Relaxed structures from a DFT study of Al substituting for Cu at the metastable form of the coincidence interface of Al-terminated θ-CuAl2(001) with N-terminated WC-type TaN(0001)

They can include metastable forms and reference structures, such as a clean host or a free molecule. Learned potentials proposed many of the starting structures, and made any amorphous part.

A slab (Al70Cu35N60Ta45), relaxed in r2SCAN with the first 48 atoms held:
210
Lattice="6.0007 6.0007 0 -12.0015 6.0007 0 0 0 35.68" pbc="T T F"
Ta 0.406 1.334 13.439
Ta 2.379 3.336 13.401
Ta -6.038 5.78 13.444
Ta -8.828 6.54 13.379
Ta -4.007 7.711 13.428
Ta -4.772 10.523 13.443
Ta -2.414 2.139 13.466
Ta -5.202 2.934 13.484
Ta -0.398 4.147 13.478
Ta -3.206 4.921 13.535
Ta 4.409 5.306 13.467
Ta 1.585 6.112 13.48
Ta -1.187 6.921 13.515
Ta -6.847 8.548 13.485
Ta -2.041 9.744 13.464
N 0.813 2.938 14.83
N -1.954 3.702 14.824
N -4.922 4.561 14.791
N -7.68 5.395 14.809
N 0.007 5.747 14.82
N -10.389 6.131 14.807
N -2.795 6.582 14.825
N -5.625 7.399 14.766
N 2.019 7.687 14.844
N -8.499 8.133 14.788
N -3.623 9.255 14.849
N -1.195 0.928 14.883
N 2.797 4.888 14.87
N -6.329 10.164 14.871
N -0.79 8.56 15.039
Al -6.528 4.344 15.823
Al -5.279 8.895 15.844
Al -0.747 2.615 15.869
Al 3.145 6.457 15.865
Al -8.827 6.557 15.943
Al -2.45 8.074 15.897
Al -5.905 11.74 15.856
Al 2.391 3.307 15.981
Cu -4.434 6.116 15.994
Al 0.831 8.003 16.276
Cu -2.296 4.646 16.617
Al 0.194 5.395 16.667
Al -6.345 6.666 17.546
Al -4.558 4.31 17.619
Cu -1.106 0.701 17.705
Cu -2.805 2.608 17.842
Cu -3.472 9.281 17.811
Cu -8.476 8.254 17.87
N -1.286 1.008 6.515
N 0.716 3.008 6.51
N -2.082 3.806 6.535
N -4.877 4.603 6.535
N 2.717 5.011 6.514
N -7.679 5.402 6.508
N -0.081 5.806 6.534
N -10.485 6.207 6.499
N -2.878 6.602 6.536
N -5.681 7.405 6.513
N 1.92 7.806 6.534
N -8.483 8.209 6.498
N -0.877 8.601 6.533
N -3.679 9.405 6.512
N -6.485 10.209 6.506
Ta 0.368 1.355 7.565
Ta -2.43 2.154 7.592
Ta -5.227 2.952 7.6
Ta 2.369 3.357 7.561
Ta -0.429 4.154 7.59
Ta -3.226 4.952 7.605
Ta 4.369 5.357 7.573
Ta -6.029 5.753 7.578
Ta 1.571 6.155 7.591
Ta -8.832 6.556 7.553
Ta -1.227 6.951 7.603
Ta -4.029 7.754 7.579
Ta -6.831 8.556 7.566
Ta -2.028 9.753 7.578
Ta -4.832 10.555 7.564
N -1.212 0.933 9.141
N 0.786 2.936 9.135
N 2.791 4.938 9.14
N -7.603 5.325 9.136
N -10.412 6.129 9.124
N -5.606 7.33 9.14
N -8.407 8.135 9.125
N -3.603 9.326 9.14
N -6.409 10.132 9.134
N -2.01 3.733 9.162
N -4.803 4.528 9.163
N -0.008 5.734 9.162
N -2.801 6.525 9.165
N 1.991 7.733 9.161
N -0.803 8.527 9.162
Ta 0.388 1.331 10.542
Ta 2.391 3.334 10.535
Ta -8.81 6.53 10.525
Ta -6.809 8.534 10.547
Ta -4.809 10.529 10.542
Ta -2.409 2.132 10.571
Ta -5.208 2.931 10.581
Ta -0.411 4.133 10.568
Ta -3.208 4.929 10.588
Ta 4.394 5.333 10.554
Ta -6.007 5.731 10.555
Ta 1.593 6.134 10.57
Ta -1.205 6.93 10.585
Ta -4.005 7.725 10.554
Ta -2.004 9.727 10.557
N -1.21 0.93 11.994
N 0.785 2.931 11.978
N -2.016 3.737 12.025
N -4.814 4.538 12.026
N 2.799 4.939 11.992
N -7.615 5.332 11.98
N -0.01 5.74 12.019
N -10.423 6.134 11.968
N -2.799 6.519 12.026
N -5.626 7.349 11.982
N 1.987 7.739 12.019
N -8.414 8.142 11.964
N -0.809 8.538 12.023
N -3.607 9.33 11.986
N -6.409 10.135 11.997
Cu 1.278 1.315 17.709
Cu 2.134 6.448 18.105
Cu -0.428 3.427 18.168
Cu -6.979 3.911 18.226
Cu -3.807 6.72 18.241
Cu -6.099 9.149 18.197
Al -8.84 5.573 18.509
Al 3.83 4.655 18.893
Al -2.365 4.777 19.23
Al -1.702 7.68 19.21
Al -5.557 11.509 19.363
Al 0.269 5.668 19.535
Al 1.688 2.99 19.591
Al -1.586 1.533 19.807
Al -4.401 2.587 19.764
Al -5.592 5.462 19.813
Al -7.329 7.484 19.895
Al -4.396 8.606 19.916
Cu -0.576 3.599 20.644
Cu 2.378 6.388 20.645
Cu -9.608 6.673 20.555
Cu -6.551 3.37 20.693
Cu -3.521 6.432 20.734
Cu -6.519 9.594 20.702
Al 0.382 1.526 21.784
Al -7.631 5.465 21.756
Al 4.41 5.525 21.797
Al -1.526 5.542 21.927
Al -2.571 8.495 21.94
Al -4.459 10.502 21.866
Al -2.674 2.546 22.014
Al -4.524 4.403 22.024
Al 1.442 4.478 21.969
Al -5.651 7.378 22.008
Al 0.374 7.41 21.987
Al -8.652 8.635 21.992
Cu -6.616 3.49 23.142
Cu -0.609 3.486 23.089
Cu -9.618 6.536 23.128
Cu -3.544 6.479 23.152
Cu 2.423 6.497 23.192
Cu -6.553 9.532 23.191
Al -5.851 11.783 23.849
Al -8.625 4.468 24.113
Al 0.377 5.434 24.193
Al -7.561 7.445 24.202
Al -4.491 8.5 24.174
Al -4.646 2.603 24.262
Al 1.381 2.573 24.307
Al -2.578 4.508 24.288
Al 3.393 4.45 24.301
Al -5.659 5.549 24.332
Al -1.658 1.657 24.381
Al -1.519 7.415 24.436
Cu -6.818 3.569 25.618
Cu -3.641 6.509 25.587
Cu -0.599 3.519 25.739
Al -9.901 6.232 25.677
Al 2.329 6.575 25.817
Al -6.156 9.896 25.75
Cu -3.098 2.974 26.1
Cu -0.319 0.393 26.186
Cu -5.916 7.458 26.218
Cu 1.822 4.207 26.304
Cu -0.093 5.906 26.498
Al -8.415 8.442 26.53
Al -3.382 9.44 26.507
Al -7.559 5.643 26.69
Al -4.906 4.715 26.887
Cu 0.711 8.147 26.912
Cu -1.819 7.615 26.952
Al -2.25 4.968 27.239
Al 1.006 2.043 27.393
Al 4.038 5.102 27.443
Al -1.59 1.949 27.755
Al -4.036 7.187 27.993
Al -4.904 11.115 28.08
Cu 0.043 4.144 28.269
Al -6.448 8.793 28.413
Al -0.847 9.369 28.417
Al 1.635 6.149 28.474
Al -3.825 2.864 28.753
Al -8.818 6.858 28.782
Al 2.556 3.516 28.956
Al -6.224 5.966 29.106
Al -1.071 6.485 29.104
Al -3.548 5.258 29.724

A slab (Al71Cu34N60Ta45), relaxed in r2SCAN with the first 48 atoms held:
210
Lattice="6.0007 6.0007 0 -12.0015 6.0007 0 0 0 35.68" pbc="T T F"
Ta 0.406 1.334 13.439
Ta 2.379 3.336 13.401
Ta -6.038 5.78 13.444
Ta -8.828 6.54 13.379
Ta -4.007 7.711 13.428
Ta -4.772 10.523 13.443
Ta -2.414 2.139 13.466
Ta -5.202 2.934 13.484
Ta -0.398 4.147 13.478
Ta -3.206 4.921 13.535
Ta 4.409 5.306 13.467
Ta 1.585 6.112 13.48
Ta -1.187 6.921 13.515
Ta -6.847 8.548 13.485
Ta -2.041 9.744 13.464
N 0.813 2.938 14.83
N -1.954 3.702 14.824
N -4.922 4.561 14.791
N -7.68 5.395 14.809
N 0.007 5.747 14.82
N -10.389 6.131 14.807
N -2.795 6.582 14.825
N -5.625 7.399 14.766
N 2.019 7.687 14.844
N -8.499 8.133 14.788
N -3.623 9.255 14.849
N -1.195 0.928 14.883
N 2.797 4.888 14.87
N -6.329 10.164 14.871
N -0.79 8.56 15.039
Al -6.528 4.344 15.823
Al -5.279 8.895 15.844
Al -0.747 2.615 15.869
Al 3.145 6.457 15.865
Al -8.827 6.557 15.943
Al -2.45 8.074 15.897
Al -5.905 11.74 15.856
Al 2.391 3.307 15.981
Cu -4.434 6.116 15.994
Al 0.831 8.003 16.276
Cu -2.296 4.646 16.617
Al 0.194 5.395 16.667
Al -6.345 6.666 17.546
Al -4.558 4.31 17.619
Cu -1.106 0.701 17.705
Cu -2.805 2.608 17.842
Cu -3.472 9.281 17.811
Cu -8.476 8.254 17.87
N -1.285 1.008 6.515
N 0.716 3.008 6.51
N -2.081 3.806 6.535
N -4.876 4.602 6.535
N 2.718 5.01 6.513
N -7.678 5.402 6.508
N -0.08 5.806 6.534
N -10.484 6.207 6.499
N -2.877 6.602 6.536
N -5.68 7.405 6.513
N 1.92 7.806 6.533
N -8.482 8.209 6.498
N -0.876 8.601 6.533
N -3.679 9.405 6.512
N -6.485 10.209 6.506
Ta 0.368 1.355 7.565
Ta -2.43 2.154 7.592
Ta -5.227 2.951 7.6
Ta 2.369 3.357 7.561
Ta -0.429 4.154 7.589
Ta -3.226 4.951 7.605
Ta 4.369 5.357 7.573
Ta -6.029 5.753 7.578
Ta 1.571 6.155 7.591
Ta -8.831 6.555 7.553
Ta -1.226 6.951 7.603
Ta -4.029 7.754 7.579
Ta -6.83 8.556 7.566
Ta -2.028 9.753 7.578
Ta -4.831 10.555 7.564
N -1.212 0.933 9.141
N 0.786 2.935 9.135
N 2.791 4.938 9.14
N -7.603 5.324 9.136
N -10.412 6.129 9.124
N -5.606 7.33 9.14
N -8.407 8.135 9.125
N -3.603 9.326 9.14
N -6.409 10.132 9.134
N -2.01 3.733 9.162
N -4.803 4.528 9.163
N -0.008 5.734 9.161
N -2.801 6.525 9.165
N 1.991 7.733 9.161
N -0.803 8.526 9.162
Ta 0.388 1.331 10.541
Ta 2.391 3.334 10.535
Ta -8.81 6.53 10.525
Ta -6.809 8.534 10.547
Ta -4.809 10.529 10.542
Ta -2.409 2.132 10.571
Ta -5.208 2.931 10.581
Ta -0.411 4.133 10.568
Ta -3.208 4.929 10.588
Ta 4.394 5.333 10.554
Ta -6.007 5.731 10.555
Ta 1.593 6.134 10.569
Ta -1.205 6.93 10.585
Ta -4.006 7.725 10.554
Ta -2.004 9.727 10.557
N -1.21 0.93 11.993
N 0.785 2.931 11.978
N -2.016 3.737 12.025
N -4.814 4.538 12.026
N 2.799 4.939 11.992
N -7.615 5.332 11.98
N -0.01 5.74 12.019
N -10.423 6.135 11.968
N -2.799 6.519 12.026
N -5.626 7.349 11.982
N 1.987 7.739 12.019
N -8.414 8.142 11.964
N -0.809 8.538 12.023
N -3.607 9.33 11.986
N -6.409 10.135 11.997
Cu 1.268 1.326 17.715
Cu 2.131 6.446 18.095
Cu -0.421 3.424 18.176
Cu -6.986 3.926 18.216
Cu -3.817 6.726 18.227
Cu -6.107 9.147 18.193
Al -8.855 5.581 18.513
Al 3.819 4.654 18.891
Al -2.358 4.773 19.223
Al -1.706 7.685 19.194
Al -5.559 11.496 19.363
Al 0.266 5.68 19.533
Al 1.681 2.952 19.62
Al -1.548 1.538 19.808
Al -4.396 2.596 19.755
Al -5.603 5.467 19.811
Al -7.364 7.461 19.91
Al -4.401 8.616 19.913
Cu 2.387 6.395 20.62
Cu -9.626 6.632 20.605
Cu -6.552 3.375 20.676
Cu -0.56 3.606 20.667
Cu -3.511 6.437 20.692
Cu -6.536 9.58 20.685
Al -7.647 5.461 21.831
Al 4.413 5.515 21.788
Al 0.378 1.52 21.85
Al -1.517 5.569 21.92
Al -2.56 8.516 21.917
Al -4.477 10.492 21.895
Al -2.661 2.565 21.988
Al -4.511 4.409 22.005
Al 1.458 4.487 21.974
Al -5.66 7.37 21.992
Al 0.405 7.431 21.992
Al -8.692 8.574 22.021
Cu -6.582 3.492 23.126
Cu -0.586 3.541 23.099
Cu -3.528 6.502 23.096
Cu -9.647 6.477 23.224
Cu 2.45 6.496 23.152
Cu -6.585 9.489 23.169
Al -5.895 11.718 23.89
Al -4.502 8.519 24.127
Al -8.615 4.426 24.229
Al 3.324 4.354 24.23
Al 0.432 5.52 24.224
Al -7.57 7.419 24.212
Al -1.632 1.676 24.278
Al -4.547 2.538 24.329
Al -2.645 4.479 24.264
Al -5.605 5.547 24.277
Al 1.34 2.449 24.408
Al -1.514 7.465 24.373
Cu -3.632 6.64 25.543
Cu -6.62 3.562 25.576
Cu -0.576 3.675 25.606
Al -6.291 9.806 25.738
Al -10.187 5.997 25.919
Al 2.578 6.419 25.889
Cu 5.17 6.259 26.153
Cu -5.923 7.348 26.222
Cu 1.799 4.088 26.299
Al -7.638 5.558 26.528
Cu 0.249 6.014 26.643
Al -8.533 8.25 26.589
Al -3.687 9.245 26.623
Al -2.549 2.791 26.739
Al -4.749 4.792 26.845
Al -2.044 5.361 26.779
Cu 1.054 8.283 26.818
Cu -1.7 7.78 26.919
Cu 0.751 1.925 27.118
Al 4.008 4.653 27.691
Al -0.25 3.952 28.219
Al -3.757 6.992 28.216
Al -6.607 3.466 28.335
Al -5.968 8.779 28.332
Al -5.499 11.472 28.378
Al -1.515 1.195 28.588
Al -9.113 6.521 28.634
Al 1.817 5.824 28.678
Al -6.356 6.153 28.783
Al 2.216 3.106 28.894
Al -0.75 6.695 28.981
Al -4.012 2.459 29.13
Al -2.668 4.71 29.329

A slab (Al70Cu35N60Ta45), relaxed in r2SCAN with the first 48 atoms held:
210
Lattice="6.0007 6.0007 0 -12.0015 6.0007 0 0 0 35.68" pbc="T T F"
Ta 0.406 1.334 13.439
Ta 2.379 3.336 13.401
Ta -6.038 5.78 13.444
Ta -8.828 6.54 13.379
Ta -4.007 7.711 13.428
Ta -4.772 10.523 13.443
Ta -2.414 2.139 13.466
Ta -5.202 2.934 13.484
Ta -0.398 4.147 13.478
Ta -3.206 4.921 13.535
Ta 4.409 5.306 13.467
Ta 1.585 6.112 13.48
Ta -1.187 6.921 13.515
Ta -6.847 8.548 13.485
Ta -2.041 9.744 13.464
N 0.813 2.938 14.83
N -1.954 3.702 14.824
N -4.922 4.561 14.791
N -7.68 5.395 14.809
N 0.007 5.747 14.82
N -10.389 6.131 14.807
N -2.795 6.582 14.825
N -5.625 7.399 14.766
N 2.019 7.687 14.844
N -8.499 8.133 14.788
N -3.623 9.255 14.849
N -1.195 0.928 14.883
N 2.797 4.888 14.87
N -6.329 10.164 14.871
N -0.79 8.56 15.039
Al -6.528 4.344 15.823
Al -5.279 8.895 15.844
Al -0.747 2.615 15.869
Al 3.145 6.457 15.865
Al -8.827 6.557 15.943
Al -2.45 8.074 15.897
Al -5.905 11.74 15.856
Al 2.391 3.307 15.981
Cu -4.434 6.116 15.994
Al 0.831 8.003 16.276
Cu -2.296 4.646 16.617
Al 0.194 5.395 16.667
Al -6.345 6.666 17.546
Al -4.558 4.31 17.619
Cu -1.106 0.701 17.705
Cu -2.805 2.608 17.842
Cu -3.472 9.281 17.811
Cu -8.476 8.254 17.87
N -1.285 1.008 6.515
N 0.716 3.008 6.51
N -2.081 3.806 6.535
N -4.876 4.602 6.535
N 2.718 5.01 6.513
N -7.678 5.402 6.508
N -0.08 5.806 6.534
N -10.485 6.207 6.499
N -2.877 6.602 6.536
N -5.68 7.404 6.512
N 1.92 7.806 6.534
N -8.482 8.209 6.498
N -0.876 8.601 6.533
N -3.679 9.405 6.512
N -6.485 10.209 6.506
Ta 0.368 1.355 7.565
Ta -2.43 2.154 7.592
Ta -5.227 2.951 7.6
Ta 2.369 3.357 7.561
Ta -0.429 4.154 7.59
Ta -3.226 4.951 7.605
Ta 4.369 5.357 7.573
Ta -6.029 5.753 7.578
Ta 1.571 6.155 7.591
Ta -8.831 6.555 7.553
Ta -1.227 6.951 7.603
Ta -4.029 7.754 7.579
Ta -6.83 8.556 7.566
Ta -2.028 9.753 7.578
Ta -4.831 10.555 7.564
N -1.212 0.933 9.141
N 0.786 2.935 9.135
N 2.791 4.938 9.14
N -7.603 5.324 9.136
N -10.412 6.129 9.124
N -5.606 7.33 9.14
N -8.407 8.135 9.125
N -3.603 9.326 9.14
N -6.409 10.132 9.134
N -2.01 3.733 9.162
N -4.803 4.528 9.163
N -0.008 5.734 9.162
N -2.801 6.525 9.165
N 1.991 7.733 9.161
N -0.803 8.526 9.162
Ta 0.388 1.331 10.542
Ta 2.391 3.334 10.535
Ta -8.81 6.53 10.525
Ta -6.809 8.534 10.547
Ta -4.809 10.529 10.542
Ta -2.409 2.132 10.571
Ta -5.208 2.931 10.581
Ta -0.411 4.133 10.568
Ta -3.208 4.929 10.588
Ta 4.394 5.333 10.554
Ta -6.007 5.731 10.555
Ta 1.593 6.134 10.57
Ta -1.205 6.93 10.585
Ta -4.006 7.725 10.554
Ta -2.004 9.727 10.557
N -1.21 0.93 11.993
N 0.785 2.931 11.978
N -2.016 3.737 12.025
N -4.814 4.538 12.026
N 2.799 4.939 11.992
N -7.615 5.332 11.98
N -0.01 5.74 12.019
N -10.423 6.134 11.968
N -2.799 6.519 12.026
N -5.626 7.348 11.982
N 1.987 7.739 12.019
N -8.414 8.142 11.964
N -0.809 8.538 12.023
N -3.607 9.33 11.986
N -6.409 10.135 11.997
Cu 1.278 1.319 17.715
Cu 2.13 6.449 18.107
Cu -0.43 3.428 18.174
Cu -6.98 3.91 18.224
Cu -3.805 6.717 18.238
Cu -6.103 9.149 18.192
Al -8.839 5.572 18.507
Al 3.827 4.656 18.888
Al -2.365 4.775 19.231
Al -1.706 7.681 19.214
Al -5.556 11.503 19.352
Al 0.264 5.671 19.539
Al 1.682 2.998 19.595
Al -1.584 1.534 19.809
Al -4.395 2.588 19.766
Al -5.593 5.46 19.812
Al -7.331 7.48 19.892
Al -4.403 8.601 19.909
Cu -9.615 6.677 20.546
Cu 2.376 6.385 20.647
Cu -6.549 3.37 20.691
Cu -0.58 3.6 20.657
Cu -3.522 6.428 20.727
Cu -6.527 9.594 20.69
Al 0.38 1.53 21.798
Al -7.639 5.462 21.753
Al 4.407 5.525 21.797
Al -1.524 5.548 21.932
Al -2.573 8.499 21.926
Al -4.46 10.5 21.85
Al -2.673 2.538 22.022
Al -4.526 4.396 22.023
Al 1.429 4.484 21.987
Al -5.657 7.373 21.999
Al 0.38 7.412 21.989
Al -8.669 8.628 21.986
Cu -6.617 3.486 23.138
Cu -0.615 3.494 23.107
Cu -9.627 6.527 23.127
Cu -3.553 6.484 23.138
Cu 2.421 6.495 23.2
Cu -6.568 9.516 23.168
Al -5.844 11.753 23.835
Al -8.624 4.476 24.12
Al 0.372 5.444 24.224
Al -7.574 7.431 24.186
Al -4.49 8.514 24.153
Al 1.352 2.542 24.343
Al -4.65 2.588 24.284
Al 3.36 4.424 24.279
Al -2.606 4.502 24.278
Al -5.659 5.543 24.319
Al -1.639 1.643 24.377
Al -1.533 7.416 24.417
Cu -6.796 3.543 25.611
Cu -3.659 6.543 25.564
Cu -0.613 3.544 25.747
Al -9.945 6.206 25.734
Al -6.212 9.84 25.716
Al 2.361 6.562 25.824
Cu -0.354 0.293 26.143
Cu -3.063 2.963 26.118
Cu -5.93 7.449 26.215
Cu 1.795 4.218 26.317
Al -8.504 8.42 26.476
Al -3.393 9.442 26.498
Al -7.538 5.635 26.611
Cu -0.052 5.893 26.577
Al -4.908 4.718 26.873
Cu -1.807 7.631 26.943
Cu 0.748 8.144 26.945
Al -2.296 5.075 27.143
Cu 1.049 1.991 27.273
Al 4.022 5.031 27.456
Al -1.498 1.816 27.681
Al -4.064 7.222 27.979
Al -5.062 11.033 28.063
Al -0.029 4.027 28.35
Al -6.588 8.711 28.423
Al -0.82 9.396 28.404
Al 1.723 6.166 28.521
Al -8.997 6.704 28.616
Al -3.689 2.873 28.71
Al 2.556 3.378 28.89
Al -6.274 5.99 29.046
Al -1.063 6.535 29.094
Al -3.519 5.274 29.662
